Relaxed structures: P21/m Bi2In4S9(001) on P-43m Cu3VSe4(110)

2 cells of Bi2In4S9(001) on 2 of Cu3VSe4(110), with [010] along [1-10]; the film is strained by −0.1% and −0.3% in the plane and +0.2% along its normal. The learned potential PET-MAD placed the film on the substrate, for up to three pairs of terminations. DFT then relaxed up to 6 Å on each side of the interface, with the rest of the substrate held and the rest of the film rigid, and the same atoms of each slab alone.

The interface (16 Bi, 36 Cu, 32 In, 72 S, 48 Se and 12 V atoms), relaxed in r2SCAN+rVV10:
216
Lattice="0 7.8438 0 -11.0929 0 0 0 0 71.68" pbc="T T F"
Se -6.983 0.018 7.649
Se -1.436 0.018 7.649
Cu -8.002 2.006 8.111
Cu -2.455 2.006 8.111
Se -9.63 5.954 9.507
Se -4.083 5.954 9.507
Cu -5.551 0.001 9.557
Cu -0.004 0.001 9.557
Se -9.715 1.976 9.633
Se -4.169 1.976 9.633
V -8.333 7.822 9.585
V -2.786 7.822 9.585
Cu -8.361 5.874 11.522
Cu -2.814 5.874 11.522
Se -6.966 7.818 11.493
Se -1.419 7.818 11.493
Cu -8.299 1.952 11.553
Cu -2.753 1.952 11.553
Se -6.965 3.928 11.588
Se -1.419 3.928 11.588
Se -9.678 2.002 13.504
Se -4.131 2.002 13.504
V -8.32 3.922 13.504
Cu -5.546 3.922 13.504
V -2.773 3.922 13.504
Cu 0 3.922 13.504
Se -9.678 5.842 13.504
Se -4.131 5.842 13.504
Se -6.962 3.922 15.424
Se -1.415 3.922 15.424
Se -6.962 0 15.505
Se -1.415 0 15.505
Cu -8.32 1.961 15.465
Cu -2.773 1.961 15.465
Cu -8.32 5.883 15.465
Cu -2.773 5.883 15.465
V -8.32 0 17.426
Cu -5.546 0 17.426
V -2.773 0 17.426
Cu 0 0 17.426
Se -9.678 1.92 17.426
Se -4.131 1.92 17.426
Se -9.678 5.923 17.426
Se -4.131 5.923 17.426
Se -6.962 0 19.346
Se -1.415 0 19.346
Cu -8.32 1.961 19.387
Cu -2.773 1.961 19.387
Se -6.962 3.922 19.427
Se -1.415 3.922 19.427
Cu -8.32 5.883 19.387
Cu -2.773 5.883 19.387
Se -9.678 2.002 21.348
Se -4.131 2.002 21.348
V -8.32 3.922 21.348
Cu -5.546 3.922 21.348
V -2.773 3.922 21.348
Cu 0 3.922 21.348
Se -9.678 5.842 21.348
Se -4.131 5.842 21.348
Se -6.962 0 23.349
Se -1.415 0 23.349
Cu -8.32 1.961 23.308
Cu -2.773 1.961 23.308
Se -6.962 3.922 23.268
Se -1.415 3.922 23.268
Cu -8.32 5.883 23.308
Cu -2.773 5.883 23.308
V -8.32 0 25.27
Cu -5.546 0 25.27
V -2.773 0 25.27
Cu 0 0 25.27
Se -9.678 1.92 25.27
Se -4.131 1.92 25.27
Se -9.678 5.923 25.27
Se -4.131 5.923 25.27
Se -6.948 0.014 27.179
Cu -8.242 2.014 27.163
Se -1.468 3.885 27.186
Se -6.86 3.975 27.242
Cu -8.286 5.893 27.216
Se -1.417 7.839 27.189
Cu -2.831 1.923 27.254
Cu -2.778 5.881 27.26
Cu -11.011 3.843 28.979
Se -9.545 1.997 29.13
V -8.278 3.911 29.116
V -2.712 3.842 29.177
Cu -5.486 3.964 29.233
Se -9.686 5.83 29.166
Se -4.103 2.01 29.27
Se -3.969 5.86 29.374
Se -1.242 3.601 30.938
Se -7.045 3.791 31.052
Cu -2.402 5.634 31.108
Cu -8.783 5.364 31.282
S -9.633 1.794 33.076
S -2.045 6.444 33.117
Bi -4.131 0.259 33.155
Bi -4.33 4.185 33.196
S -9.549 5.756 33.299
S -6.055 6.274 33.457
In -10.935 3.746 33.684
In -11.008 7.75 33.652
S -6.055 2.303 33.769
S -2.114 2.389 33.842
S -4.06 0.166 35.782
S -4.083 4.439 35.794
In -6.206 6.189 36.005
S -7.946 0.247 36.165
S -0.432 0.17 36.172
In -6.414 2.252 36.198
S -7.933 4.262 36.177
S -0.397 4.327 36.188
Bi -2.148 2.282 36.416
Bi -2.279 6.195 36.96
In -9.241 0.307 38.232
In -9.241 4.229 38.232
S -5.208 2.261 38.352
S -5.208 6.183 38.352
S -10.53 2.271 39.025
S -10.53 6.193 39.025
S -2.595 0.331 39.884
S -2.595 4.253 39.884
In -5.225 0.3 39.963
In -5.225 4.222 39.963
S -7.77 0.328 40.351
S -7.77 4.25 40.351
In -9.227 2.27 41.378
In -9.227 6.192 41.378
Bi -2.28 2.319 41.687
Bi -2.28 6.241 41.687
S -4.916 2.262 41.869
S -4.916 6.184 41.869
S -10.776 0.291 42.201
S -10.776 4.213 42.201
S -8.085 2.292 43.671
S -8.085 6.214 43.671
S -2.855 0.324 43.999
S -2.855 4.246 43.999
Bi -5.495 0.278 44.188
Bi -5.495 4.199 44.188
In -9.635 0.316 44.491
In -9.635 4.238 44.491
S -11.09 2.262 45.521
S -11.09 6.184 45.521
In -2.541 2.287 45.904
In -2.541 6.209 45.904
S -5.173 2.26 45.987
S -5.173 6.182 45.987
S -8.329 0.316 46.84
S -8.329 4.238 46.84
S -2.557 0.327 47.517
S -2.557 4.249 47.517
In -9.614 2.279 47.638
In -9.614 6.201 47.638
Bi -5.531 0.289 49.398
Bi -5.531 4.211 49.398
S -10.886 2.265 49.729
S -7.366 2.256 49.737
S -10.886 6.187 49.729
S -7.366 6.178 49.737
In -1.44 0.298 49.772
In -1.44 4.22 49.772
S -3.438 2.281 50.123
S -3.438 6.203 50.123
S -5.545 0.311 51.992
S -5.545 4.233 51.992
In -7.539 2.283 52.334
In -7.539 6.205 52.334
S -9.189 0.319 52.374
S -1.618 0.332 52.369
S -9.189 4.241 52.374
S -1.618 4.254 52.369
Bi -3.453 2.292 52.715
Bi -3.453 6.214 52.715
In -10.453 0.307 54.469
In -10.453 4.229 54.469
S -6.42 2.261 54.589
S -6.42 6.183 54.589
S -0.649 2.271 55.263
S -0.649 6.193 55.263
S -3.807 0.331 56.122
S -3.807 4.253 56.122
In -6.437 0.3 56.2
In -6.437 4.222 56.2
S -8.982 0.328 56.588
S -8.982 4.25 56.588
In -10.439 2.27 57.615
In -10.439 6.192 57.615
Bi -3.493 2.319 57.924
Bi -3.493 6.241 57.924
S -6.128 2.262 58.106
S -6.128 6.184 58.106
S -0.895 0.291 58.438
S -0.895 4.213 58.438
S -9.332 2.38 60.056
S -9.332 6.302 60.056
S -4.083 0.263 60.187
S -4.083 4.185 60.187
Bi -6.625 0.153 60.422
Bi -6.625 4.075 60.422
In -10.881 0.438 60.748
In -10.881 4.36 60.748
S -1.527 2.258 61.233
S -1.527 6.179 61.233
S -6.29 2.107 62.269
S -6.29 6.029 62.269
In -3.788 1.607 62.381
In -3.788 5.529 62.381
S -10.414 0.792 63.602
In -0.836 2.801 63.578
S -10.414 4.714 63.602
In -0.836 6.723 63.578
S -3.214 3.533 64.028
S -3.214 7.455 64.028

The strained slab of P21/m Bi2In4S9(001) alone (16 Bi, 32 In and 72 S atoms), relaxed in r2SCAN+rVV10:
120
Lattice="0 7.8438 0 -11.0929 0 0 0 0 44.8" pbc="T T F"
S -9.701 1.668 6.784
S -9.701 5.59 6.784
Bi -4.23 0.248 7.227
Bi -4.229 4.169 7.227
S -6.079 2.301 7.466
S -6.079 6.223 7.466
S -2.064 2.384 7.714
In -10.773 3.633 7.689
S -2.064 6.306 7.713
In -10.773 7.555 7.689
S -4.208 0.342 9.751
S -4.208 4.264 9.75
In -6.29 2.228 10.021
In -6.29 6.15 10.021
S -7.926 0.265 10.062
S -0.254 0.291 10.115
S -7.926 4.187 10.062
S -0.254 4.213 10.115
Bi -2.112 2.276 10.322
Bi -2.112 6.198 10.321
In -9.206 0.292 12.155
In -9.206 4.214 12.155
S -5.173 2.246 12.274
S -5.173 6.168 12.274
S -10.496 2.256 12.948
S -10.496 6.178 12.948
S -2.56 0.317 13.807
S -2.56 4.238 13.807
In -5.191 0.285 13.886
In -5.191 4.207 13.886
S -7.736 0.313 14.273
S -7.736 4.235 14.273
In -9.193 2.255 15.3
In -9.193 6.177 15.3
Bi -2.246 2.304 15.609
Bi -2.246 6.226 15.609
S -4.882 2.247 15.791
S -4.882 6.169 15.791
S -10.742 0.276 16.123
S -10.742 4.198 16.123
S -8.051 2.277 17.594
S -8.051 6.199 17.594
S -2.821 0.309 17.921
S -2.821 4.231 17.921
Bi -5.461 0.263 18.11
Bi -5.461 4.185 18.11
In -9.6 0.301 18.414
In -9.6 4.223 18.414
S -11.056 2.247 19.443
S -11.056 6.169 19.443
In -2.506 2.273 19.827
In -2.506 6.194 19.827
S -5.138 2.245 19.91
S -5.138 6.167 19.91
S -8.295 0.301 20.762
S -8.295 4.223 20.762
S -2.523 0.312 21.439
S -2.523 4.234 21.439
In -9.579 2.264 21.561
In -9.579 6.186 21.561
Bi -5.497 0.274 23.32
Bi -5.497 4.196 23.32
In -1.406 0.284 23.695
S -7.332 2.242 23.659
S -10.852 2.25 23.652
In -1.406 4.205 23.695
S -10.852 6.172 23.652
S -7.332 6.164 23.659
S -3.403 2.267 24.046
S -3.403 6.189 24.046
S -5.51 0.296 25.914
S -5.51 4.218 25.914
S -9.155 0.305 26.296
S -1.583 0.317 26.291
In -7.504 2.268 26.257
S -9.155 4.226 26.296
S -1.583 4.239 26.291
In -7.504 6.19 26.257
Bi -3.419 2.277 26.638
Bi -3.419 6.199 26.638
In -10.418 0.292 28.392
In -10.418 4.214 28.392
S -6.386 2.246 28.512
S -6.386 6.168 28.512
S -0.615 2.256 29.185
S -0.615 6.178 29.185
S -3.773 0.317 30.044
S -3.773 4.238 30.044
In -6.403 0.285 30.123
In -6.403 4.207 30.123
S -8.948 0.313 30.511
S -8.948 4.235 30.511
In -10.405 2.255 31.538
In -10.405 6.177 31.538
Bi -3.458 2.304 31.847
Bi -3.458 6.226 31.847
S -6.094 2.247 32.029
S -6.094 6.169 32.029
S -0.861 0.276 32.361
S -0.861 4.198 32.361
S -9.298 2.365 33.979
S -9.298 6.287 33.979
S -4.049 0.248 34.11
S -4.049 4.17 34.11
Bi -6.59 0.139 34.344
Bi -6.59 4.061 34.344
In -10.847 0.423 34.67
In -10.847 4.345 34.67
S -1.492 2.243 35.156
S -1.492 6.165 35.156
S -6.255 2.092 36.191
S -6.255 6.014 36.191
In -3.753 1.593 36.303
In -3.753 5.514 36.303
S -10.38 0.777 37.524
In -0.802 2.787 37.5
S -10.38 4.699 37.524
In -0.802 6.709 37.5
S -3.179 3.518 37.95
S -3.179 7.44 37.95

The interface (16 Bi, 36 Cu, 32 In, 72 S, 48 Se and 12 V atoms), relaxed in r2SCAN+rVV10:
216
Lattice="0 7.8438 0 -11.0929 0 0 0 0 71.68" pbc="T T F"
Se -6.983 0.018 7.665
Se -1.436 0.018 7.665
Cu -8.002 2.006 8.126
Cu -2.455 2.006 8.126
Se -9.63 5.954 9.523
Se -4.083 5.954 9.523
Cu -5.551 0.001 9.573
Cu -0.004 0.001 9.573
Se -9.715 1.976 9.649
Se -4.169 1.976 9.649
V -8.333 7.822 9.6
V -2.786 7.822 9.6
Cu -8.361 5.874 11.537
Cu -2.814 5.874 11.537
Se -6.966 7.818 11.509
Se -1.419 7.818 11.509
Cu -8.299 1.952 11.569
Cu -2.753 1.952 11.569
Se -6.965 3.928 11.603
Se -1.419 3.928 11.603
Se -9.678 2.002 13.52
Se -4.131 2.002 13.52
V -8.32 3.922 13.52
Cu -5.546 3.922 13.52
V -2.773 3.922 13.52
Cu 0 3.922 13.52
Se -9.678 5.842 13.52
Se -4.131 5.842 13.52
Se -6.962 3.922 15.44
Se -1.415 3.922 15.44
Se -6.962 0 15.521
Se -1.415 0 15.521
Cu -8.32 1.961 15.48
Cu -2.773 1.961 15.48
Cu -8.32 5.883 15.48
Cu -2.773 5.883 15.48
V -8.32 0 17.442
Cu -5.546 0 17.442
V -2.773 0 17.442
Cu 0 0 17.442
Se -9.678 1.92 17.442
Se -4.131 1.92 17.442
Se -9.678 5.923 17.442
Se -4.131 5.923 17.442
Se -6.962 0 19.362
Se -1.415 0 19.362
Cu -8.32 1.961 19.402
Cu -2.773 1.961 19.402
Se -6.962 3.922 19.443
Se -1.415 3.922 19.443
Cu -8.32 5.883 19.402
Cu -2.773 5.883 19.402
Se -9.678 2.002 21.363
Se -4.131 2.002 21.363
V -8.32 3.922 21.363
Cu -5.546 3.922 21.363
V -2.773 3.922 21.363
Cu 0 3.922 21.363
Se -9.678 5.842 21.363
Se -4.131 5.842 21.363
Cu -8.32 1.961 23.324
Cu -2.773 1.961 23.324
Se -6.962 3.922 23.284
Se -1.415 3.922 23.284
Cu -8.32 5.883 23.324
Cu -2.773 5.883 23.324
Se -6.962 0 23.365
Se -1.415 0 23.365
V -8.32 0 25.285
Cu -5.546 0 25.285
V -2.773 0 25.285
Cu 0 0 25.285
Se -9.678 1.92 25.285
Se -4.131 1.92 25.285
Se -9.678 5.923 25.285
Se -4.131 5.923 25.285
Se -6.964 0.014 27.202
Cu -2.795 1.939 27.234
Se -1.365 3.858 27.25
Cu -2.693 5.842 27.212
Cu -8.32 5.896 27.232
Se -1.406 7.839 27.199
Cu -8.321 1.982 27.265
Se -6.951 3.952 27.262
V -2.748 3.838 29.147
Se -9.75 5.812 29.147
Se -4.149 2.042 29.181
Cu -11.055 3.786 29.189
V -8.281 3.974 29.202
Cu -5.5 4.02 29.151
Se -3.999 5.86 29.235
Se -9.476 2.018 29.339
Se -1.431 3.576 31.075
Se -6.914 4.141 31.097
Cu -8.554 5.842 31.184
Cu -3.167 5.192 31.301
S -9.607 7.128 32.678
S -9.731 3.15 32.996
S -3.719 1.427 33.334
S -3.561 5.404 33.416
Bi -1.131 1.459 33.649
In -8.361 1.245 33.836
In -8.226 5.118 33.758
Bi -0.952 5.303 33.88
S -6.676 7.193 34.579
S -6.675 3.218 34.655
In -4.12 3.308 35.114
In -4.069 7.339 35.106
S -1.445 3.276 35.515
S -1.373 7.332 35.519
S -9.371 1.253 36.23
S -9.353 5.231 36.152
S -4.264 5.298 36.703
S -4.229 1.37 36.774
In -7.941 7.161 36.817
In -8.025 3.245 36.852
Bi -1.129 1.291 38.669
Bi -1.129 5.213 38.669
In -5.22 1.3 39.043
S -10.386 3.258 39.008
S -6.867 3.267 39.001
In -5.22 5.222 39.043
S -10.386 7.18 39.008
S -6.867 7.189 39.001
S -3.222 3.283 39.394
S -3.222 7.205 39.394
S -1.115 1.313 41.263
S -1.115 5.235 41.263
S -8.563 1.321 41.645
S -5.042 1.334 41.64
In -10.214 3.285 41.606
S -8.563 5.243 41.645
S -5.042 5.256 41.64
In -10.214 7.207 41.606
Bi -3.207 3.294 41.986
Bi -3.207 7.216 41.986
In -7.3 1.309 43.741
In -7.3 5.231 43.741
S -0.24 3.263 43.86
S -0.24 7.185 43.86
S -6.01 3.273 44.534
S -6.01 7.195 44.534
S -2.853 1.333 45.393
S -2.853 5.255 45.393
In -0.223 1.302 45.472
In -0.223 5.224 45.472
S -8.771 1.33 45.86
S -8.771 5.252 45.86
In -7.313 3.272 46.887
In -7.313 7.194 46.887
Bi -3.167 3.321 47.196
Bi -3.167 7.243 47.196
S -0.531 3.264 47.377
S -0.531 7.186 47.377
S -5.765 1.293 47.71
S -5.765 5.215 47.71
S -8.455 3.294 49.18
S -8.455 7.216 49.18
S -2.593 1.326 49.508
S -2.593 5.247 49.508
Bi -11.046 1.28 49.697
Bi -11.046 5.201 49.697
In -6.906 1.318 50
In -6.906 5.24 50
S -5.451 3.264 51.029
S -5.451 7.186 51.029
In -2.907 3.289 51.413
In -2.907 7.211 51.413
S -0.275 3.262 51.496
S -0.275 7.184 51.496
S -8.211 1.318 52.349
S -8.211 5.24 52.349
S -2.89 1.329 53.026
S -2.89 5.251 53.026
In -6.927 3.281 53.147
In -6.927 7.202 53.147
Bi -11.01 1.291 54.907
Bi -11.01 5.213 54.907
S -9.174 3.258 55.246
S -5.655 3.267 55.238
S -9.174 7.18 55.246
S -5.655 7.189 55.238
In -4.007 1.3 55.281
In -4.007 5.222 55.281
S -2.01 3.283 55.632
S -2.01 7.205 55.632
S -10.996 1.313 57.501
S -10.996 5.235 57.501
In -9.002 3.285 57.843
In -9.002 7.207 57.843
S -7.351 1.321 57.883
S -3.83 1.334 57.878
S -7.351 5.243 57.883
S -3.83 5.256 57.878
Bi -1.994 3.294 58.224
Bi -1.994 7.216 58.224
In -6.713 1.32 60.269
In -6.713 5.242 60.269
S -9.325 3.278 60.351
S -9.325 7.2 60.351
S -5.16 3.28 60.657
S -5.16 7.202 60.657
S -1.534 1.322 60.935
S -1.534 5.244 60.935
In -10.115 1.317 61.904
In -10.115 5.239 61.904
Bi -2.235 3.285 62.596
Bi -2.235 7.207 62.596
S -7.563 1.321 62.728
S -7.563 5.242 62.728
In -5.779 3.286 63.132
In -5.779 7.208 63.132
S -10.897 3.281 63.505
S -10.897 7.203 63.505
S -4.358 1.324 64.013
S -4.358 5.246 64.013

The strained slab of P21/m Bi2In4S9(001) alone (16 Bi, 32 In and 72 S atoms), relaxed in r2SCAN+rVV10:
120
Lattice="0 7.8438 0 -11.0929 0 0 0 0 44.8" pbc="T T F"
S -9.863 3.278 6.855
S -9.863 7.2 6.855
S -3.286 1.318 7.334
S -3.286 5.24 7.334
In -8.422 1.317 7.709
In -8.422 5.238 7.709
S -6.645 3.277 8.114
S -6.645 7.199 8.114
Bi -0.854 1.317 8.267
Bi -0.855 5.238 8.267
In -4.085 3.279 8.928
In -4.085 7.2 8.929
S -1.572 3.278 9.927
S -1.572 7.2 9.927
S -9.06 1.315 10.184
S -9.06 5.237 10.184
S -4.88 1.317 10.482
S -4.881 5.239 10.482
In -7.499 3.276 10.577
In -7.5 7.198 10.577
Bi -1.107 1.298 12.626
Bi -1.107 5.22 12.626
In -5.197 1.307 13
S -10.364 3.266 12.964
S -6.844 3.274 12.957
In -5.197 5.229 13
S -10.364 7.187 12.964
S -6.844 7.196 12.957
S -3.2 3.291 13.351
S -3.2 7.213 13.351
S -1.093 1.32 15.22
S -1.093 5.242 15.22
S -8.541 1.329 15.601
S -5.02 1.341 15.596
In -10.192 3.292 15.562
S -8.541 5.25 15.601
S -5.02 5.263 15.596
In -10.192 7.214 15.562
Bi -3.184 3.301 15.943
Bi -3.184 7.223 15.943
In -7.277 1.316 17.697
In -7.277 5.238 17.697
S -0.217 3.27 17.817
S -0.217 7.192 17.817
S -5.988 3.28 18.491
S -5.988 7.202 18.491
S -2.831 1.34 19.349
S -2.831 5.262 19.349
In -0.2 1.309 19.428
In -0.2 5.231 19.428
S -8.748 1.337 19.816
S -8.748 5.259 19.816
In -7.291 3.279 20.843
In -7.291 7.201 20.843
Bi -3.145 3.328 21.152
Bi -3.145 7.25 21.152
S -0.509 3.271 21.334
S -0.509 7.193 21.334
S -5.742 1.3 21.666
S -5.742 5.222 21.666
S -8.433 3.301 23.136
S -8.433 7.223 23.136
S -2.57 1.333 23.464
S -2.57 5.255 23.464
Bi -11.023 1.287 23.653
Bi -11.023 5.209 23.653
In -6.883 1.325 23.956
In -6.883 5.247 23.956
S -5.428 3.271 24.986
S -5.428 7.193 24.986
In -2.885 3.296 25.369
In -2.885 7.218 25.369
S -0.253 3.269 25.452
S -0.253 7.191 25.452
S -8.189 1.325 26.305
S -8.189 5.247 26.305
S -2.868 1.336 26.982
S -2.868 5.258 26.982
In -6.905 3.288 27.103
In -6.905 7.21 27.103
Bi -10.987 1.298 28.863
Bi -10.987 5.22 28.863
In -3.985 1.307 29.237
S -9.152 3.266 29.202
S -5.632 3.274 29.194
In -3.985 5.229 29.237
S -9.152 7.187 29.202
S -5.632 7.196 29.194
S -1.988 3.291 29.588
S -1.988 7.213 29.588
S -10.974 1.32 31.457
S -10.974 5.242 31.457
S -7.329 1.329 31.839
S -3.808 1.341 31.834
In -8.979 3.292 31.799
S -7.329 5.25 31.839
S -3.808 5.263 31.834
In -8.979 7.214 31.799
Bi -1.972 3.301 32.18
Bi -1.972 7.223 32.18
In -6.69 1.327 34.225
In -6.69 5.249 34.225
S -9.302 3.286 34.307
S -9.302 7.208 34.307
S -5.138 3.288 34.614
S -5.138 7.21 34.614
S -1.511 1.33 34.891
S -1.511 5.252 34.891
In -10.093 1.324 35.86
In -10.093 5.246 35.86
Bi -2.212 3.292 36.553
Bi -2.212 7.214 36.553
S -7.541 1.328 36.685
S -7.541 5.25 36.685
In -5.756 3.293 37.088
In -5.756 7.215 37.088
S -10.874 3.288 37.461
S -10.874 7.21 37.461
S -4.336 1.331 37.969
S -4.336 5.253 37.969

The interface (16 Bi, 36 Cu, 32 In, 72 S, 48 Se and 12 V atoms), relaxed in r2SCAN+rVV10:
216
Lattice="0 7.8438 0 -11.0929 0 0 0 0 76.8" pbc="T T F"
Se -6.983 0.018 7.609
Se -1.436 0.018 7.609
Cu -8.002 2.006 8.07
Cu -2.455 2.006 8.07
Cu -5.551 0.001 9.517
Cu -0.004 0.001 9.517
Se -9.63 5.954 9.466
Se -4.083 5.954 9.466
V -8.333 7.822 9.544
V -2.786 7.822 9.544
Se -9.715 1.976 9.592
Se -4.169 1.976 9.592
Cu -8.299 1.952 11.512
Cu -2.753 1.952 11.512
Se -6.965 3.928 11.547
Se -1.419 3.928 11.547
Cu -8.361 5.874 11.481
Cu -2.814 5.874 11.481
Se -6.966 7.818 11.452
Se -1.419 7.818 11.452
Se -9.678 2.002 13.463
Se -4.131 2.002 13.463
V -8.32 3.922 13.463
Cu -5.546 3.922 13.463
V -2.773 3.922 13.463
Cu 0 3.922 13.463
Se -9.678 5.842 13.463
Se -4.131 5.842 13.463
Cu -8.32 1.961 15.424
Cu -2.773 1.961 15.424
Se -6.962 3.922 15.383
Se -1.415 3.922 15.383
Cu -8.32 5.883 15.424
Cu -2.773 5.883 15.424
Se -6.962 0 15.464
Se -1.415 0 15.464
V -8.32 0 17.385
Cu -5.546 0 17.385
V -2.773 0 17.385
Cu 0 0 17.385
Se -9.678 1.92 17.385
Se -4.131 1.92 17.385
Se -9.678 5.923 17.385
Se -4.131 5.923 17.385
Se -6.962 0 19.305
Se -1.415 0 19.305
Cu -8.32 1.961 19.346
Cu -2.773 1.961 19.346
Cu -8.32 5.883 19.346
Cu -2.773 5.883 19.346
Se -6.962 3.922 19.387
Se -1.415 3.922 19.387
Se -9.678 2.002 21.307
Se -4.131 2.002 21.307
V -8.32 3.922 21.307
Cu -5.546 3.922 21.307
V -2.773 3.922 21.307
Cu 0 3.922 21.307
Se -9.678 5.842 21.307
Se -4.131 5.842 21.307
Se -6.962 3.922 23.227
Se -1.415 3.922 23.227
Se -6.962 0 23.308
Se -1.415 0 23.308
Cu -8.32 1.961 23.268
Cu -2.773 1.961 23.268
Cu -8.32 5.883 23.268
Cu -2.773 5.883 23.268
V -8.32 0 25.229
Cu -5.546 0 25.229
V -2.773 0 25.229
Cu 0 0 25.229
Se -9.678 1.92 25.229
Se -4.131 1.92 25.229
Se -9.678 5.923 25.229
Se -4.131 5.923 25.229
Se -1.423 0.012 27.148
Se -6.948 7.837 27.142
Cu -8.318 1.946 27.159
Cu -2.793 1.972 27.207
Se -6.909 3.875 27.228
Se -1.445 3.951 27.153
Cu -8.256 5.851 27.17
Cu -2.801 5.907 27.192
Cu -11.067 3.99 29.022
Se -9.726 2.021 29.059
V -8.338 3.822 29.081
V -2.733 3.96 29.132
Cu -5.547 3.818 29.218
Se -4.183 5.849 29.155
Se -9.599 5.878 29.157
Se -3.985 2.016 29.273
Se -1.349 4.008 30.955
Cu -8.277 5.462 30.991
Cu -2.711 5.899 30.987
Se -7.098 3.502 31.074
Bi -4.819 0.839 32.639
Bi -4.78 4.781 32.793
S -2.98 6.861 32.951
S -3.294 2.75 33.414
S -5.824 0.671 34.949
S -5.856 4.768 35.057
In -4.328 2.723 36.052
S -2.618 0.747 36.184
S -2.629 4.741 36.169
In -4.356 6.675 36.219
S -5.594 2.731 38.194
S -5.69 6.668 38.261
In -1.576 0.777 38.365
In -1.58 4.708 38.35
S -0.227 2.745 38.976
S -0.217 6.661 38.992
S -8.199 0.763 39.88
In -5.619 0.799 39.888
S -8.194 4.67 39.878
In -5.616 4.684 39.877
S -3.065 0.775 40.381
S -3.066 4.701 40.371
In -1.529 2.743 41.351
In -1.529 6.665 41.351
Bi -8.475 2.694 41.66
Bi -8.475 6.616 41.66
S -5.839 2.751 41.842
S -5.839 6.672 41.842
S -11.073 0.8 42.174
S -11.073 4.722 42.174
S -2.67 2.721 43.644
S -2.67 6.643 43.644
S -7.901 0.767 43.972
S -7.901 4.689 43.972
Bi -5.261 0.813 44.161
Bi -5.261 4.735 44.161
In -1.121 0.774 44.464
In -1.121 4.696 44.464
S -10.759 2.751 45.494
S -10.759 6.672 45.494
In -8.215 2.725 45.878
In -8.215 6.647 45.878
S -5.583 2.753 45.96
S -5.583 6.675 45.96
S -2.426 0.775 46.813
S -2.426 4.697 46.813
S -8.198 0.764 47.49
S -8.198 4.686 47.49
In -1.142 2.734 47.611
In -1.142 6.656 47.611
Bi -5.225 0.802 49.371
Bi -5.225 4.724 49.371
In -9.315 0.792 49.745
S -10.963 2.748 49.702
S -3.389 2.756 49.71
In -9.315 4.714 49.745
S -10.963 6.67 49.702
S -3.389 6.678 49.71
S -7.318 2.731 50.096
S -7.318 6.653 50.096
S -5.211 0.78 51.965
S -5.211 4.702 51.965
S -9.138 0.759 52.342
S -1.566 0.771 52.347
In -3.217 2.73 52.307
S -9.138 4.681 52.342
S -1.566 4.693 52.347
In -3.217 6.652 52.307
Bi -7.303 2.721 52.688
Bi -7.303 6.643 52.688
In -0.303 0.784 54.443
In -0.303 4.706 54.443
S -4.336 2.752 54.562
S -4.336 6.674 54.562
S -10.106 2.742 55.236
S -10.106 6.664 55.236
S -6.949 0.76 56.095
S -6.949 4.681 56.095
In -4.319 0.791 56.173
In -4.319 4.713 56.173
S -1.774 0.763 56.561
S -1.774 4.685 56.561
In -0.316 2.743 57.588
In -0.316 6.665 57.588
Bi -7.263 2.694 57.897
Bi -7.263 6.616 57.897
S -4.627 2.751 58.079
S -4.627 6.672 58.079
S -9.861 0.8 58.411
S -9.861 4.722 58.411
S -1.458 2.721 59.882
S -1.458 6.643 59.882
S -6.689 0.767 60.209
S -6.689 4.689 60.209
Bi -4.049 0.813 60.398
Bi -4.049 4.735 60.398
In -11.002 0.774 60.702
In -11.002 4.696 60.702
S -9.546 2.751 61.731
S -9.546 6.672 61.731
In -6.964 2.735 62.157
S -4.371 2.757 62.172
In -6.964 6.656 62.157
S -4.371 6.679 62.172
S -1.264 0.779 63.091
S -1.264 4.701 63.091
S -6.986 0.777 63.786
In -11.023 2.74 63.759
S -6.986 4.699 63.786
In -11.023 6.662 63.759
In -8.213 0.78 65.945
S -9.926 2.739 65.924
In -8.213 4.702 65.945
S -9.926 6.661 65.924
S -6.564 2.741 66.856
S -6.564 6.663 66.856
S -8.995 0.781 68.845
S -8.995 4.703 68.845
Bi -7.349 2.741 69.218
Bi -7.349 6.663 69.218
